Relaxed structures from a DFT study of a neutral Al atom on Si's site in Cl-covered Si(001)-2×1

They can include metastable forms and reference structures, such as a clean host or a free molecule. Learned potentials proposed many of the starting structures, and made any amorphous part.

A slab (AlCl16H32Si223, net moment 1 μB), relaxed in r2SCAN+rVV10 with the first 64 atoms held:
272
Lattice="15.3748 0 0 0 15.3748 0 0 0 32.5" pbc="T T F"
H 1.133 1.922 6
H 2.711 1.922 6
H 4.977 1.922 6
H 6.554 1.922 6
H 8.82 1.922 6
H 10.398 1.922 6
H 12.664 1.922 6
H 14.242 1.922 6
H 1.133 5.766 6
H 2.711 5.766 6
H 4.977 5.766 6
H 6.554 5.766 6
H 8.82 5.766 6
H 10.398 5.766 6
H 12.664 5.766 6
H 14.242 5.766 6
H 1.133 9.609 6
H 2.711 9.609 6
H 4.977 9.609 6
H 6.554 9.609 6
H 8.82 9.609 6
H 10.398 9.609 6
H 12.664 9.609 6
H 14.242 9.609 6
H 1.133 13.453 6
H 2.711 13.453 6
H 4.977 13.453 6
H 6.554 13.453 6
H 8.82 13.453 6
H 10.398 13.453 6
H 12.664 13.453 6
H 14.242 13.453 6
Si 0 1.922 6.968
Si 3.844 1.922 6.968
Si 7.687 1.922 6.968
Si 11.531 1.922 6.968
Si 0 5.766 6.968
Si 3.844 5.766 6.968
Si 7.687 5.766 6.968
Si 11.531 5.766 6.968
Si 0 9.609 6.968
Si 3.844 9.609 6.968
Si 7.687 9.609 6.968
Si 11.531 9.609 6.968
Si 0 13.453 6.968
Si 3.844 13.453 6.968
Si 7.687 13.453 6.968
Si 11.531 13.453 6.968
Si 0 0 8.327
Si 3.844 0 8.327
Si 7.687 0 8.327
Si 11.531 0 8.327
Si 0 3.844 8.327
Si 3.844 3.844 8.327
Si 7.687 3.844 8.327
Si 11.531 3.844 8.327
Si 0 7.687 8.327
Si 3.844 7.687 8.327
Si 7.687 7.687 8.327
Si 11.531 7.687 8.327
Si 0 11.531 8.327
Si 3.844 11.531 8.327
Si 7.687 11.531 8.327
Si 11.531 11.531 8.327
Si 1.922 0 9.682
Si 5.766 0 9.687
Si 9.609 0 9.681
Si 13.453 0 9.687
Si 1.922 3.843 9.682
Si 5.766 3.844 9.687
Si 9.609 3.844 9.681
Si 13.453 3.844 9.687
Si 1.922 7.687 9.682
Si 5.766 7.687 9.687
Si 9.609 7.687 9.681
Si 13.453 7.688 9.687
Si 1.922 11.531 9.682
Si 5.766 11.531 9.687
Si 9.609 11.531 9.681
Si 13.453 11.531 9.687
Si 1.922 1.921 11.038
Si 5.766 1.922 11.048
Si 9.61 1.922 11.037
Si 13.453 1.922 11.047
Si 1.922 5.765 11.038
Si 5.766 5.765 11.048
Si 9.609 5.765 11.037
Si 13.453 5.766 11.048
Si 1.922 9.609 11.038
Si 5.766 9.609 11.048
Si 9.609 9.609 11.037
Si 13.453 9.609 11.048
Si 1.922 13.453 11.038
Si 5.766 13.453 11.048
Si 9.609 13.453 11.037
Si 13.453 13.453 11.047
Si 0.006 1.922 12.402
Si 3.838 1.922 12.401
Si 7.694 1.922 12.401
Si 11.525 1.923 12.401
Si 0.006 5.766 12.401
Si 3.838 5.766 12.401
Si 7.694 5.765 12.401
Si 11.525 5.766 12.401
Si 0.006 9.609 12.401
Si 3.837 9.61 12.401
Si 7.694 9.609 12.401
Si 11.525 9.61 12.401
Si 0.005 13.453 12.402
Si 3.838 13.453 12.401
Si 7.694 13.453 12.401
Si 11.525 13.453 12.401
Si 0.007 0 13.76
Si 3.836 0 13.76
Si 7.699 0 13.761
Si 11.522 0.001 13.759
Si 0.009 3.844 13.76
Si 3.834 3.844 13.76
Si 7.698 3.843 13.761
Si 11.522 3.844 13.76
Si 0.009 7.687 13.76
Si 3.834 7.688 13.76
Si 7.698 7.687 13.76
Si 11.522 7.688 13.76
Si 0.009 11.531 13.76
Si 3.834 11.532 13.76
Si 7.698 11.531 13.76
Si 11.522 11.532 13.76
Si 1.922 0.001 15.136
Si 5.768 0 15.1
Si 9.611 0.001 15.139
Si 13.451 0.001 15.101
Si 1.921 3.844 15.139
Si 5.766 3.845 15.098
Si 9.61 3.845 15.14
Si 13.453 3.845 15.1
Si 1.921 7.688 15.138
Si 5.766 7.688 15.098
Si 9.61 7.688 15.14
Si 13.452 7.688 15.099
Si 1.921 11.532 15.139
Si 5.766 11.531 15.098
Si 9.61 11.531 15.14
Si 13.452 11.531 15.1
Si 5.766 5.766 16.449
Si 5.766 9.609 16.449
Si 1.92 1.921 16.504
Si 5.768 1.923 16.451
Si 9.613 1.922 16.507
Si 13.451 1.924 16.451
Si 1.92 5.766 16.506
Si 9.612 5.767 16.509
Si 13.452 5.767 16.45
Si 1.92 9.61 16.506
Si 9.612 9.609 16.508
Si 13.452 9.609 16.451
Si 1.921 13.455 16.504
Si 5.768 13.451 16.451
Si 9.613 13.453 16.507
Si 13.452 13.452 16.451
Si 3.872 1.922 17.833
Si 7.662 1.925 17.837
Si 11.561 1.926 17.842
Si 15.344 1.923 17.836
Si 3.873 5.767 17.834
Si 7.658 5.768 17.836
Si 11.563 5.768 17.841
Si 15.344 5.768 17.837
Si 3.873 9.61 17.834
Si 7.658 9.608 17.835
Si 11.562 9.607 17.841
Si 15.344 9.611 17.837
Si 3.873 13.455 17.833
Si 7.662 13.452 17.837
Si 11.561 13.45 17.842
Si 15.345 13.456 17.836
Si 3.887 0.001 19.195
Si 7.645 0.001 19.196
Si 11.579 0.001 19.197
Si 15.329 0.002 19.197
Si 3.884 3.844 19.191
Si 7.651 3.848 19.2
Si 11.575 3.849 19.204
Si 15.329 3.844 19.194
Si 3.886 7.688 19.195
Si 7.645 7.688 19.199
Si 11.576 7.687 19.205
Si 15.328 7.689 19.197
Si 3.885 11.533 19.191
Si 7.652 11.528 19.199
Si 11.577 11.526 19.204
Si 15.331 11.535 19.193
Si 1.921 0.002 20.462
Si 9.611 0.001 20.459
Si 1.92 3.846 20.46
Si 9.612 3.863 20.476
Si 1.92 7.689 20.461
Si 9.608 7.686 20.469
Si 1.92 11.532 20.46
Si 9.612 11.514 20.476
Si 5.766 0.002 20.64
Si 13.453 0.002 20.649
Si 5.764 3.842 20.63
Si 13.457 3.848 20.647
Si 5.764 7.689 20.639
Si 5.766 11.538 20.63
Si 13.459 11.532 20.646
Si 13.456 7.69 20.651
Si 1.921 1.925 21.788
Si 9.612 1.927 21.786
Si 1.918 5.767 21.789
Si 9.598 5.783 21.827
Si 1.92 9.611 21.79
Si 9.605 9.589 21.825
Si 9.614 13.449 21.786
Si 1.922 13.454 21.788
Si 5.763 1.926 22.036
Si 13.452 1.926 22.04
Si 5.77 5.758 22.03
Si 13.454 5.766 22.043
Si 5.771 9.618 22.031
Si 13.457 9.616 22.042
Si 5.764 13.452 22.036
Si 13.453 13.454 22.04
Si 0.097 1.925 23.279
Si 3.746 1.925 23.277
Si 7.784 1.928 23.266
Si 11.432 1.932 23.284
Si 0.098 5.772 23.287
Si 3.753 5.762 23.263
Si 7.758 5.796 23.288
Si 11.446 5.801 23.297
Si 0.1 9.607 23.286
Si 3.754 9.617 23.264
Si 7.765 9.593 23.282
Si 11.452 9.582 23.296
Si 0.098 13.453 23.279
Si 3.746 13.454 23.278
Si 7.786 13.452 23.265
Si 11.434 13.45 23.284
Si 0.714 0.002 24.491
Si 3.131 0.002 24.491
Si 8.406 0.003 24.494
Si 10.821 0.004 24.495
Si 0.715 3.847 24.494
Si 3.132 3.849 24.491
Si 8.407 3.861 24.49
Si 10.823 3.867 24.491
Si 0.746 7.689 24.5
Si 3.157 7.689 24.473
Si 0.716 11.531 24.494
Si 3.133 11.53 24.492
Si 8.41 11.521 24.494
Si 10.826 11.517 24.491
Si 10.921 7.695 24.603
Al 8.432 7.686 24.817
Cl 0.009 0.001 26.424
Cl 3.838 0.002 26.423
Cl 7.688 0.003 26.42
Cl 11.525 0.001 26.428
Cl 0.005 3.842 26.425
Cl 7.702 3.818 26.42
Cl 11.51 3.848 26.431
Cl 3.844 3.85 26.421
Cl 3.881 7.689 26.395
Cl 12.004 7.691 26.367
Cl 0.006 11.536 26.426
Cl 3.845 11.529 26.422
Cl 11.514 11.53 26.43
Cl 7.701 11.567 26.421
Cl 0.158 7.689 26.469
Cl 7.615 7.705 26.756

A slab (AlCl16H32Si223, net moment 1 μB), relaxed in r2SCAN+rVV10 with the first 64 atoms held:
272
Lattice="15.3748 0 0 0 15.3748 0 0 0 32.5" pbc="T T F"
H 1.133 1.922 6
H 2.711 1.922 6
H 4.977 1.922 6
H 6.554 1.922 6
H 8.82 1.922 6
H 10.398 1.922 6
H 12.664 1.922 6
H 14.242 1.922 6
H 1.133 5.766 6
H 2.711 5.766 6
H 4.977 5.766 6
H 6.554 5.766 6
H 8.82 5.766 6
H 10.398 5.766 6
H 12.664 5.766 6
H 14.242 5.766 6
H 1.133 9.609 6
H 2.711 9.609 6
H 4.977 9.609 6
H 6.554 9.609 6
H 8.82 9.609 6
H 10.398 9.609 6
H 12.664 9.609 6
H 14.242 9.609 6
H 1.133 13.453 6
H 2.711 13.453 6
H 4.977 13.453 6
H 6.554 13.453 6
H 8.82 13.453 6
H 10.398 13.453 6
H 12.664 13.453 6
H 14.242 13.453 6
Si 0 1.922 6.968
Si 3.844 1.922 6.968
Si 7.687 1.922 6.968
Si 11.531 1.922 6.968
Si 0 5.766 6.968
Si 3.844 5.766 6.968
Si 7.687 5.766 6.968
Si 11.531 5.766 6.968
Si 0 9.609 6.968
Si 3.844 9.609 6.968
Si 7.687 9.609 6.968
Si 11.531 9.609 6.968
Si 0 13.453 6.968
Si 3.844 13.453 6.968
Si 7.687 13.453 6.968
Si 11.531 13.453 6.968
Si 0 0 8.327
Si 3.844 0 8.327
Si 7.687 0 8.327
Si 11.531 0 8.327
Si 0 3.844 8.327
Si 3.844 3.844 8.327
Si 7.687 3.844 8.327
Si 11.531 3.844 8.327
Si 0 7.687 8.327
Si 3.844 7.687 8.327
Si 7.687 7.687 8.327
Si 11.531 7.687 8.327
Si 0 11.531 8.327
Si 3.844 11.531 8.327
Si 7.687 11.531 8.327
Si 11.531 11.531 8.327
Si 1.922 0 9.682
Si 5.766 0 9.687
Si 9.609 0 9.681
Si 13.453 0.001 9.687
Si 1.922 3.844 9.682
Si 5.766 3.844 9.687
Si 9.609 3.844 9.681
Si 13.453 3.844 9.687
Si 1.922 7.688 9.682
Si 5.766 7.687 9.687
Si 9.609 7.688 9.681
Si 13.453 7.688 9.687
Si 1.922 11.531 9.681
Si 5.766 11.531 9.687
Si 9.609 11.531 9.681
Si 13.453 11.531 9.687
Si 1.922 1.922 11.038
Si 5.766 1.922 11.048
Si 9.609 1.922 11.037
Si 13.453 1.922 11.048
Si 1.922 5.766 11.037
Si 5.766 5.765 11.048
Si 9.609 5.766 11.037
Si 13.453 5.766 11.048
Si 1.923 9.61 11.038
Si 5.766 9.609 11.048
Si 9.609 9.609 11.037
Si 13.453 9.61 11.048
Si 1.923 13.453 11.037
Si 5.766 13.453 11.048
Si 9.608 13.453 11.036
Si 13.452 13.453 11.047
Si 0.007 1.921 12.402
Si 3.838 1.922 12.402
Si 7.694 1.922 12.402
Si 11.524 1.923 12.401
Si 0.006 5.766 12.4
Si 3.838 5.766 12.402
Si 7.694 5.765 12.402
Si 11.524 5.766 12.401
Si 0.007 9.61 12.402
Si 3.838 9.61 12.402
Si 7.694 9.609 12.402
Si 11.524 9.61 12.401
Si 0.006 13.453 12.398
Si 3.839 13.453 12.402
Si 7.694 13.453 12.402
Si 11.523 13.454 12.4
Si 3.836 0 13.761
Si 7.698 -0.001 13.761
Si 11.52 0 13.759
Si 0.01 3.844 13.759
Si 3.835 3.844 13.761
Si 7.698 3.843 13.761
Si 11.521 3.845 13.76
Si 0.01 7.687 13.76
Si 3.835 7.688 13.761
Si 7.698 7.687 13.761
Si 11.521 7.688 13.76
Si 0.01 11.534 13.758
Si 3.836 11.532 13.761
Si 7.698 11.531 13.761
Si 11.52 11.532 13.759
Si 0.01 15.372 13.758
Si 5.768 0.001 15.102
Si 9.609 0.001 15.141
Si 1.922 3.845 15.139
Si 5.766 3.845 15.1
Si 9.609 3.845 15.141
Si 13.452 3.845 15.097
Si 1.922 7.688 15.139
Si 5.766 7.687 15.1
Si 9.609 7.687 15.141
Si 13.452 7.688 15.097
Si 1.923 11.535 15.137
Si 5.768 11.531 15.102
Si 9.609 11.531 15.141
Si 13.452 11.534 15.096
Si 1.922 15.373 15.137
Si 13.453 15.372 15.095
Si 13.453 1.919 16.441
Si 13.451 5.767 16.448
Si 13.452 9.613 16.443
Si 13.452 13.453 16.45
Si 1.919 1.92 16.502
Si 5.768 1.923 16.452
Si 9.61 1.923 16.509
Si 1.921 5.766 16.507
Si 5.767 5.766 16.453
Si 9.61 5.766 16.51
Si 1.919 9.613 16.502
Si 5.767 9.608 16.452
Si 9.609 9.608 16.509
Si 1.928 13.454 16.509
Si 5.77 13.453 16.454
Si 9.611 13.453 16.509
Si 3.869 1.921 17.83
Si 7.659 1.93 17.842
Si 11.567 1.922 17.831
Si 15.341 1.922 17.832
Si 3.873 5.767 17.837
Si 7.658 5.766 17.841
Si 11.562 5.766 17.84
Si 15.342 5.768 17.835
Si 3.869 9.613 17.83
Si 7.659 9.603 17.843
Si 11.564 9.609 17.834
Si 15.341 9.613 17.831
Si 3.881 13.454 17.845
Si 7.662 13.454 17.842
Si 11.561 13.453 17.841
Si 15.347 13.455 17.833
Si 3.895 0.006 19.201
Si 7.649 0.005 19.199
Si 11.579 0.004 19.195
Si 15.334 0.001 19.191
Si 3.883 3.839 19.19
Si 7.646 3.849 19.209
Si 11.578 3.839 19.193
Si 15.323 3.843 19.191
Si 3.882 7.696 19.19
Si 7.645 7.682 19.211
Si 11.574 7.691 19.197
Si 15.322 7.693 19.19
Si 3.894 11.527 19.201
Si 7.648 11.527 19.2
Si 11.578 11.527 19.197
Si 15.334 11.535 19.191
Si 1.924 0.004 20.461
Si 9.615 0.011 20.465
Si 1.912 3.845 20.453
Si 9.622 3.86 20.466
Si 1.911 7.692 20.453
Si 9.617 7.668 20.472
Si 1.923 11.532 20.461
Si 9.613 11.518 20.468
Si 13.459 0.001 20.64
Si 5.753 3.857 20.638
Si 13.451 3.85 20.647
Si 5.751 7.682 20.638
Si 13.451 7.686 20.647
Si 13.459 11.534 20.64
Si 5.775 0.013 20.651
Si 5.775 11.523 20.652
Si 1.924 1.926 21.786
Si 9.618 1.938 21.797
Si 1.871 5.768 21.776
Si 9.603 5.758 21.818
Si 1.922 9.61 21.786
Si 9.615 9.59 21.801
Si 1.927 13.455 21.787
Si 9.62 13.453 21.779
Si 13.465 1.922 22.03
Si 5.707 5.768 22.033
Si 13.462 9.614 22.033
Si 5.766 13.456 22.035
Si 13.459 13.455 22.035
Si 5.779 1.942 22.05
Si 13.445 5.769 22.051
Si 5.78 9.595 22.053
Si 3.695 5.769 23.23
Si 0.101 1.925 23.28
Si 3.751 1.928 23.274
Si 7.803 1.945 23.296
Si 11.454 1.924 23.276
Si 0.078 5.768 23.291
Si 11.434 5.77 23.283
Si 0.1 9.61 23.281
Si 3.749 9.609 23.272
Si 7.802 9.593 23.306
Si 11.452 9.61 23.279
Si 0.102 13.455 23.277
Si 3.75 13.456 23.28
Si 7.79 13.459 23.254
Si 11.441 13.455 23.276
Al 7.72 5.779 23.378
Si 0.717 0.002 24.491
Si 3.134 0.007 24.49
Si 10.832 0.005 24.494
Si 0.718 3.846 24.498
Si 10.892 3.839 24.528
Si 3.13 3.856 24.474
Si 0.718 7.69 24.499
Si 3.13 7.682 24.474
Si 10.878 7.7 24.533
Si 0.717 11.533 24.491
Si 3.133 11.53 24.49
Si 8.416 11.546 24.493
Si 10.829 11.532 24.494
Si 8.42 15.372 24.491
Si 8.494 3.787 24.647
Si 8.479 7.749 24.668
Cl 0.009 -0.001 26.424
Cl 3.84 0.009 26.424
Cl 11.532 -0.001 26.429
Cl 0.048 3.838 26.444
Cl 11.711 3.833 26.416
Cl 3.889 3.873 26.389
Cl 0.051 7.696 26.446
Cl 3.891 7.668 26.388
Cl 11.711 7.693 26.416
Cl 0.01 11.537 26.424
Cl 3.841 11.527 26.423
Cl 11.531 11.535 26.428
Cl 7.697 11.593 26.418
Cl 7.699 15.335 26.416
Cl 7.893 3.624 26.61
Cl 7.903 7.94 26.638

A slab (AlCl16H32Si223, net moment 1 μB), relaxed in r2SCAN+rVV10 with the first 64 atoms held:
272
Lattice="15.3748 0 0 0 15.3748 0 0 0 32.5" pbc="T T F"
H 1.133 1.922 6
H 2.711 1.922 6
H 4.977 1.922 6
H 6.554 1.922 6
H 8.82 1.922 6
H 10.398 1.922 6
H 12.664 1.922 6
H 14.242 1.922 6
H 1.133 5.766 6
H 2.711 5.766 6
H 4.977 5.766 6
H 6.554 5.766 6
H 8.82 5.766 6
H 10.398 5.766 6
H 12.664 5.766 6
H 14.242 5.766 6
H 1.133 9.609 6
H 2.711 9.609 6
H 4.977 9.609 6
H 6.554 9.609 6
H 8.82 9.609 6
H 10.398 9.609 6
H 12.664 9.609 6
H 14.242 9.609 6
H 1.133 13.453 6
H 2.711 13.453 6
H 4.977 13.453 6
H 6.554 13.453 6
H 8.82 13.453 6
H 10.398 13.453 6
H 12.664 13.453 6
H 14.242 13.453 6
Si 0 1.922 6.968
Si 3.844 1.922 6.968
Si 7.687 1.922 6.968
Si 11.531 1.922 6.968
Si 0 5.766 6.968
Si 3.844 5.766 6.968
Si 7.687 5.766 6.968
Si 11.531 5.766 6.968
Si 0 9.609 6.968
Si 3.844 9.609 6.968
Si 7.687 9.609 6.968
Si 11.531 9.609 6.968
Si 0 13.453 6.968
Si 3.844 13.453 6.968
Si 7.687 13.453 6.968
Si 11.531 13.453 6.968
Si 0 0 8.327
Si 3.844 0 8.327
Si 7.687 0 8.327
Si 11.531 0 8.327
Si 0 3.844 8.327
Si 3.844 3.844 8.327
Si 7.687 3.844 8.327
Si 11.531 3.844 8.327
Si 0 7.687 8.327
Si 3.844 7.687 8.327
Si 7.687 7.687 8.327
Si 11.531 7.687 8.327
Si 0 11.531 8.327
Si 3.844 11.531 8.327
Si 7.687 11.531 8.327
Si 11.531 11.531 8.327
Si 1.922 0 9.682
Si 5.766 0 9.687
Si 9.609 0 9.682
Si 13.453 0.001 9.686
Si 1.922 3.844 9.682
Si 5.766 3.844 9.687
Si 9.609 3.844 9.682
Si 13.453 3.844 9.687
Si 1.922 7.687 9.682
Si 5.765 7.687 9.687
Si 9.609 7.687 9.682
Si 13.453 7.687 9.687
Si 1.922 11.531 9.682
Si 5.765 11.531 9.687
Si 9.609 11.531 9.682
Si 13.453 11.53 9.686
Si 1.922 1.922 11.038
Si 5.766 1.922 11.048
Si 9.61 1.921 11.038
Si 13.453 1.922 11.048
Si 1.921 5.766 11.038
Si 5.765 5.766 11.048
Si 9.61 5.765 11.038
Si 13.453 5.766 11.047
Si 1.921 9.61 11.038
Si 5.765 9.609 11.048
Si 9.609 9.609 11.038
Si 13.453 9.609 11.048
Si 1.921 13.453 11.038
Si 5.766 13.453 11.047
Si 9.61 13.453 11.038
Si 13.453 13.453 11.043
Si 0.006 1.922 12.402
Si 3.838 1.922 12.401
Si 7.693 1.922 12.401
Si 11.526 1.922 12.402
Si 0.005 5.765 12.4
Si 3.838 5.766 12.401
Si 7.693 5.765 12.401
Si 11.526 5.766 12.4
Si 0.005 9.609 12.402
Si 3.838 9.609 12.402
Si 7.693 9.608 12.401
Si 11.525 9.609 12.402
Si 0.003 13.453 12.398
Si 3.839 13.453 12.401
Si 7.692 13.453 12.401
Si 11.528 13.453 12.398
Si 3.834 0 13.761
Si 7.697 -0.001 13.761
Si 0.008 3.844 13.76
Si 3.834 3.844 13.761
Si 7.697 3.843 13.761
Si 11.523 3.844 13.76
Si 0.008 7.687 13.76
Si 3.833 7.688 13.761
Si 7.697 7.687 13.761
Si 11.523 7.687 13.76
Si 0.006 11.533 13.757
Si 3.834 11.532 13.761
Si 7.696 11.531 13.761
Si 11.525 11.533 13.758
Si 0.006 15.373 13.758
Si 11.525 15.372 13.757
Si 5.766 -0.001 15.101
Si 13.453 0.001 15.101
Si 1.92 3.845 15.138
Si 5.766 3.845 15.099
Si 9.611 3.843 15.137
Si 13.453 3.845 15.101
Si 1.92 7.687 15.137
Si 5.765 7.686 15.099
Si 9.611 7.685 15.138
Si 13.453 7.686 15.101
Si 1.918 11.536 15.133
Si 5.765 11.531 15.101
Si 9.611 11.534 15.134
Si 13.453 11.529 15.101
Si 1.92 15.371 15.134
Si 9.612 15.369 15.133
Si 1.915 1.919 16.499
Si 5.765 1.924 16.454
Si 9.617 1.916 16.497
Si 13.453 1.924 16.453
Si 1.921 5.767 16.508
Si 5.765 5.765 16.455
Si 9.609 5.764 16.508
Si 13.453 5.765 16.454
Si 1.913 9.615 16.497
Si 5.765 9.607 16.454
Si 9.616 9.612 16.498
Si 13.452 9.606 16.453
Si 1.924 13.454 16.508
Si 5.765 13.453 16.459
Si 9.607 13.452 16.508
Si 13.453 13.453 16.45
Si 3.862 1.92 17.826
Si 7.671 1.915 17.824
Si 11.561 1.923 17.839
Si 15.346 1.927 17.84
Si 3.871 5.767 17.838
Si 7.66 5.763 17.838
Si 11.56 5.764 17.841
Si 15.345 5.766 17.841
Si 3.86 9.615 17.824
Si 7.668 9.61 17.826
Si 11.56 9.603 17.84
Si 15.345 9.607 17.839
Si 3.873 13.454 17.846
Si 7.657 13.45 17.846
Si 11.559 13.451 17.836
Si 15.347 13.454 17.836
Si 3.888 0.009 19.206
Si 7.643 0.005 19.206
Si 15.333 0.001 19.194
Si 3.882 3.837 19.195
Si 7.648 3.83 19.193
Si 11.57 3.844 19.204
Si 15.336 3.847 19.205
Si 3.882 7.701 19.193
Si 7.648 7.694 19.194
Si 11.569 7.682 19.205
Si 15.335 7.686 19.204
Si 3.887 11.525 19.206
Si 7.643 11.521 19.206
Si 11.572 11.529 19.194
Si 15.332 11.532 19.193
Si 11.573 15.373 19.193
Si 1.919 0.008 20.469
Si 9.612 0.002 20.469
Si 1.924 3.858 20.48
Si 9.607 3.852 20.478
Si 1.924 7.678 20.478
Si 9.606 7.671 20.48
Si 1.919 11.527 20.469
Si 9.611 11.521 20.469
Si 5.767 3.815 20.6
Si 13.453 3.844 20.645
Si 5.763 7.714 20.599
Si 13.452 7.685 20.645
Si 13.452 11.535 20.635
Si 13.453 15.369 20.636
Si 5.766 0.007 20.656
Si 5.765 11.522 20.656
Si 1.919 1.932 21.801
Si 9.613 1.925 21.801
Si 1.914 5.769 21.837
Si 9.616 5.761 21.837
Si 1.917 9.604 21.801
Si 9.611 9.598 21.801
Si 9.609 13.449 21.788
Si 1.921 13.455 21.788
Si 13.453 1.912 22.024
Si 13.452 5.765 22.041
Si 13.452 9.618 22.024
Si 5.765 13.452 22.048
Si 13.452 13.452 22.033
Si 5.767 1.939 22.062
Al 5.765 5.766 22.125
Si 5.764 9.59 22.061
Si 0.081 1.918 23.279
Si 3.737 1.947 23.298
Si 7.796 1.942 23.299
Si 11.451 1.915 23.278
Si 0.071 5.766 23.295
Si 11.459 5.763 23.295
Si 0.079 9.614 23.278
Si 3.734 9.586 23.298
Si 7.793 9.582 23.298
Si 11.449 9.611 23.278
Si 7.787 13.45 23.279
Si 0.095 13.453 23.277
Si 3.743 13.454 23.279
Si 11.436 13.45 23.277
Si 3.694 5.768 23.369
Si 7.837 5.759 23.369
Si 0.707 0 24.492
Si 3.125 0.006 24.493
Si 8.407 0.002 24.493
Si 0.653 3.832 24.518
Si 3.057 3.843 24.549
Si 10.881 3.828 24.518
Si 0.65 7.701 24.518
Si 8.473 7.686 24.549
Si 10.877 7.697 24.518
Si 0.706 11.532 24.492
Si 3.123 11.527 24.493
Si 8.405 11.523 24.492
Si 10.823 11.529 24.492
Si 10.824 15.371 24.492
Si 8.478 3.838 24.551
Si 3.053 7.691 24.55
Cl 11.62 3.824 26.439
Cl 15.291 3.829 26.439
Cl 11.613 7.7 26.439
Cl 15.286 7.706 26.439
Cl 0.001 11.538 26.426
Cl 3.829 11.542 26.426
Cl 7.7 11.54 26.426
Cl 11.527 11.534 26.426
Cl 0.003 15.37 26.426
Cl 3.83 15.363 26.426
Cl 7.702 15.361 26.426
Cl 11.529 15.366 26.426
Cl 3.756 3.804 26.486
Cl 7.777 3.801 26.487
Cl 3.752 7.727 26.486
Cl 7.773 7.724 26.485
